Relaxed structures from a DFT study of SiCl4 adsorbed on Ru/Si-terminated CsCl-type RuSi(110)

They can include metastable forms and reference structures, such as a clean host or a free molecule. Learned potentials proposed many of the starting structures, and made any amorphous part.

A slab (Cl4Ru32Si33), relaxed in rev-vdW-DF2 with the first 32 atoms held:
69
Lattice="10.1525 0 0 -3.3842 9.5719 0 0 0 25" pbc="T T F"
Ru 0.846 1.196 6
Si 3.384 1.196 6
Ru 5.922 1.196 6
Si 8.46 1.196 6
Si 0 3.59 6
Ru 2.538 3.59 6
Si 5.076 3.59 6
Ru 7.614 3.59 6
Ru -0.846 5.982 6
Si 1.692 5.982 6
Ru 4.23 5.982 6
Si 6.768 5.982 6
Si -1.692 8.375 6
Ru 0.846 8.375 6
Si 3.384 8.375 6
Ru 5.922 8.375 6
Si 0 0 8.072
Ru 2.538 0 8.072
Si 5.076 0 8.072
Ru 7.614 0 8.072
Ru -0.846 2.393 8.072
Si 1.692 2.393 8.072
Ru 4.23 2.393 8.072
Si 6.768 2.393 8.072
Si -1.692 4.786 8.072
Ru 0.846 4.786 8.072
Si 3.384 4.786 8.072
Ru 5.922 4.786 8.072
Ru -2.538 7.179 8.072
Si 0 7.179 8.072
Ru 2.538 7.179 8.072
Si 5.076 7.179 8.072
Ru 0.857 1.19 10.1
Ru 5.912 1.203 10.099
Ru 2.548 3.581 10.1
Ru 7.617 3.586 10.089
Ru -0.842 5.982 10.089
Ru 4.226 5.984 10.089
Ru 0.837 8.384 10.099
Ru 5.92 8.379 10.089
Si 3.383 1.197 10.195
Si 8.46 1.197 10.182
Si -0.002 3.591 10.185
Si 5.077 3.59 10.186
Si 1.691 5.982 10.182
Si 6.769 5.982 10.173
Si -1.692 8.375 10.186
Si 3.386 8.374 10.183
Ru 7.611 0.005 12.125
Ru -0.842 2.389 12.127
Ru 0.851 4.784 12.127
Ru 5.929 4.796 12.119
Ru 2.532 7.181 12.125
Ru 7.607 7.17 12.119
Si 1.684 2.399 12.24
Ru 4.236 2.399 12.156
Ru -0.849 9.565 12.156
Si 1.7 9.566 12.226
Si 6.788 2.408 12.262
Si -1.688 4.783 12.286
Si 3.392 4.809 12.256
Si -0.008 7.156 12.262
Si 5.072 7.182 12.284
Si 6.749 9.557 12.255
Cl 4.246 2.625 15.295
Cl -1.058 9.477 15.292
Cl 2.196 9.217 15.952
Si 3.932 0.808 16.186
Cl 3.534 1.086 18.161

A slab (Cl4Ru32Si33), relaxed in rev-vdW-DF2 with the first 32 atoms held:
69
Lattice="10.1525 0 0 -3.3842 9.5719 0 0 0 25" pbc="T T F"
Ru 0.846 1.196 6
Si 3.384 1.196 6
Ru 5.922 1.196 6
Si 8.46 1.196 6
Si 0 3.59 6
Ru 2.538 3.59 6
Si 5.076 3.59 6
Ru 7.614 3.59 6
Ru -0.846 5.982 6
Si 1.692 5.982 6
Ru 4.23 5.982 6
Si 6.768 5.982 6
Si -1.692 8.375 6
Ru 0.846 8.375 6
Si 3.384 8.375 6
Ru 5.922 8.375 6
Si 0 0 8.072
Ru 2.538 0 8.072
Si 5.076 0 8.072
Ru 7.614 0 8.072
Ru -0.846 2.393 8.072
Si 1.692 2.393 8.072
Ru 4.23 2.393 8.072
Si 6.768 2.393 8.072
Si -1.692 4.786 8.072
Ru 0.846 4.786 8.072
Si 3.384 4.786 8.072
Ru 5.922 4.786 8.072
Ru -2.538 7.179 8.072
Si 0 7.179 8.072
Ru 2.538 7.179 8.072
Si 5.076 7.179 8.072
Ru 0.849 1.193 10.089
Ru 5.932 1.188 10.1
Ru 2.543 3.588 10.089
Ru 7.61 3.59 10.089
Ru -0.848 5.986 10.089
Ru 4.22 5.991 10.101
Ru 0.857 8.369 10.1
Ru 5.911 8.382 10.101
Si 3.382 1.198 10.183
Si 8.46 1.197 10.186
Si 0 3.59 10.172
Si 5.077 3.59 10.182
Si 1.692 5.982 10.186
Si 6.77 5.981 10.185
Si -1.692 8.374 10.182
Si 3.385 8.375 10.196
Ru -0.839 2.402 12.119
Ru 4.237 2.391 12.125
Ru 0.84 4.776 12.119
Ru 5.917 4.788 12.127
Ru 7.611 7.183 12.127
Ru -0.843 9.567 12.125
Si 5.068 0.006 12.226
Ru 7.618 0.007 12.157
Ru 2.532 7.173 12.157
Si 5.085 7.173 12.239
Si 0.02 0.015 12.255
Si 1.697 2.39 12.285
Si 6.777 2.417 12.262
Si 3.377 4.762 12.255
Si 8.456 4.789 12.286
Si -0.02 7.163 12.262
Cl 7.834 0.088 15.28
Cl 2.531 6.939 15.279
Cl 4.582 0.344 15.95
Si 2.846 8.753 16.176
Cl 3.25 8.467 18.148

A slab (Cl4Ru32Si33), relaxed in rev-vdW-DF2 with the first 32 atoms held:
69
Lattice="10.1525 0 0 -3.3842 9.5719 0 0 0 25" pbc="T T F"
Ru 0.846 1.196 6
Si 3.384 1.196 6
Ru 5.922 1.196 6
Si 8.46 1.196 6
Si 0 3.59 6
Ru 2.538 3.59 6
Si 5.076 3.59 6
Ru 7.614 3.59 6
Ru -0.846 5.982 6
Si 1.692 5.982 6
Ru 4.23 5.982 6
Si 6.768 5.982 6
Si -1.692 8.375 6
Ru 0.846 8.375 6
Si 3.384 8.375 6
Ru 5.922 8.375 6
Si 0 0 8.072
Ru 2.538 0 8.072
Si 5.076 0 8.072
Ru 7.614 0 8.072
Ru -0.846 2.393 8.072
Si 1.692 2.393 8.072
Ru 4.23 2.393 8.072
Si 6.768 2.393 8.072
Si -1.692 4.786 8.072
Ru 0.846 4.786 8.072
Si 3.384 4.786 8.072
Ru 5.922 4.786 8.072
Ru -2.538 7.179 8.072
Si 0 7.179 8.072
Ru 2.538 7.179 8.072
Si 5.076 7.179 8.072
Ru 0.835 1.202 10.1
Ru 5.933 1.19 10.1
Ru 2.541 3.586 10.089
Ru 7.623 3.581 10.099
Ru -0.85 5.983 10.089
Ru 4.234 5.981 10.089
Ru 0.844 8.379 10.089
Ru 5.913 8.384 10.1
Si 3.384 1.196 10.182
Si 8.461 1.196 10.195
Si 0 3.59 10.186
Si 5.074 3.591 10.183
Si 1.692 5.982 10.173
Si 6.769 5.983 10.182
Si -1.691 8.374 10.185
Si 3.384 8.375 10.186
Ru 2.534 0.004 12.127
Ru 4.234 2.388 12.125
Ru 0.853 4.795 12.119
Ru 5.928 4.785 12.126
Ru 2.532 7.169 12.119
Ru 7.609 7.181 12.127
Ru -0.843 2.401 12.155
Si 6.761 2.399 12.226
Si -3.376 9.566 12.24
Ru 4.224 9.566 12.156
Si 1.711 2.408 12.256
Si -1.684 4.809 12.262
Si 3.388 4.782 12.284
Si -0.005 7.182 12.285
Si 5.069 7.155 12.255
Si 1.673 9.556 12.261
Cl -0.639 2.481 15.303
Cl 4.202 9.338 15.285
Cl 6.259 2.747 15.952
Si 7.902 1.578 16.187
Cl 8.291 1.288 18.161

A slab (Cl4Ru32Si33), relaxed in rev-vdW-DF2 with the first 32 atoms held:
69
Lattice="10.1525 0 0 -3.3842 9.5719 0 0 0 25" pbc="T T F"
Ru 0.846 1.196 6
Si 3.384 1.196 6
Ru 5.922 1.196 6
Si 8.46 1.196 6
Si 0 3.59 6
Ru 2.538 3.59 6
Si 5.076 3.59 6
Ru 7.614 3.59 6
Ru -0.846 5.982 6
Si 1.692 5.982 6
Ru 4.23 5.982 6
Si 6.768 5.982 6
Si -1.692 8.375 6
Ru 0.846 8.375 6
Si 3.384 8.375 6
Ru 5.922 8.375 6
Si 0 0 8.072
Ru 2.538 0 8.072
Si 5.076 0 8.072
Ru 7.614 0 8.072
Ru -0.846 2.393 8.072
Si 1.692 2.393 8.072
Ru 4.23 2.393 8.072
Si 6.768 2.393 8.072
Si -1.692 4.786 8.072
Ru 0.846 4.786 8.072
Si 3.384 4.786 8.072
Ru 5.922 4.786 8.072
Ru -2.538 7.179 8.072
Si 0 7.179 8.072
Ru 2.538 7.179 8.072
Si 5.076 7.179 8.072
Ru 0.857 1.19 10.1
Ru 5.912 1.203 10.1
Ru 2.547 3.582 10.099
Ru 7.617 3.586 10.089
Ru -0.842 5.981 10.089
Ru 4.226 5.984 10.089
Ru 0.836 8.384 10.101
Ru 5.92 8.379 10.089
Si 3.385 1.196 10.195
Si 8.461 1.196 10.182
Si -0.002 3.591 10.183
Si 5.076 3.59 10.186
Si 1.693 5.983 10.182
Si 6.768 5.983 10.173
Si -1.693 8.376 10.186
Si 3.386 8.374 10.185
Ru 7.611 0.004 12.127
Ru -0.843 2.388 12.125
Ru 0.852 4.785 12.126
Ru 5.929 4.795 12.119
Ru 2.533 7.182 12.127
Ru 7.608 7.169 12.12
Si 1.684 2.399 12.227
Ru 4.234 2.401 12.156
Ru -0.852 9.567 12.157
Si 1.701 9.567 12.24
Si 6.788 2.408 12.256
Si -1.688 4.783 12.284
Si 3.392 4.81 12.262
Si -0.007 7.155 12.255
Si 5.072 7.182 12.286
Si 6.749 9.557 12.261
Cl 4.44 2.491 15.295
Cl -0.858 9.338 15.284
Cl 1.186 2.74 15.956
Si 2.837 1.579 16.184
Cl 3.235 1.292 18.158

A slab (Cl4Ru32Si33), relaxed in rev-vdW-DF2 with the first 32 atoms held:
69
Lattice="10.1525 0 0 -3.3842 9.5719 0 0 0 25" pbc="T T F"
Ru 0.846 1.196 6
Si 3.384 1.196 6
Ru 5.922 1.196 6
Si 8.46 1.196 6
Si 0 3.59 6
Ru 2.538 3.59 6
Si 5.076 3.59 6
Ru 7.614 3.59 6
Ru -0.846 5.982 6
Si 1.692 5.982 6
Ru 4.23 5.982 6
Si 6.768 5.982 6
Si -1.692 8.375 6
Ru 0.846 8.375 6
Si 3.384 8.375 6
Ru 5.922 8.375 6
Si 0 0 8.072
Ru 2.538 0 8.072
Si 5.076 0 8.072
Ru 7.614 0 8.072
Ru -0.846 2.393 8.072
Si 1.692 2.393 8.072
Ru 4.23 2.393 8.072
Si 6.768 2.393 8.072
Si -1.692 4.786 8.072
Ru 0.846 4.786 8.072
Si 3.384 4.786 8.072
Ru 5.922 4.786 8.072
Ru -2.538 7.179 8.072
Si 0 7.179 8.072
Ru 2.538 7.179 8.072
Si 5.076 7.179 8.072
Ru 0.85 1.195 10.089
Ru 5.918 1.197 10.089
Ru 2.528 3.598 10.101
Ru 7.612 3.593 10.089
Ru -0.835 5.976 10.1
Ru 4.219 5.989 10.101
Ru 0.855 8.367 10.099
Ru 5.925 8.372 10.089
Si 3.385 1.197 10.182
Si 8.46 1.196 10.172
Si -0.001 3.589 10.186
Si 5.078 3.588 10.185
Si 1.693 5.982 10.196
Si 6.768 5.982 10.182
Si -1.694 8.377 10.183
Si 3.384 8.376 10.186
Ru 7.622 0.009 12.119
Ru 4.225 2.395 12.127
Ru 9.3 2.383 12.119
Ru 5.918 4.79 12.127
Ru -2.535 7.173 12.125
Ru -0.84 9.57 12.125
Ru 0.84 4.78 12.157
Si 3.393 4.78 12.239
Si -0.008 7.185 12.226
Ru 2.542 7.186 12.156
Si 5.084 0.024 12.262
Si 1.685 2.369 12.255
Si 6.763 2.396 12.286
Si 8.441 4.77 12.261
Si 5.096 7.194 12.255
Si -3.38 9.568 12.285
Cl 0.828 4.549 15.276
Cl 2.75 7.269 15.287
Cl -0.503 7.526 15.955
Si 1.145 6.36 16.179
Cl 1.547 6.068 18.151
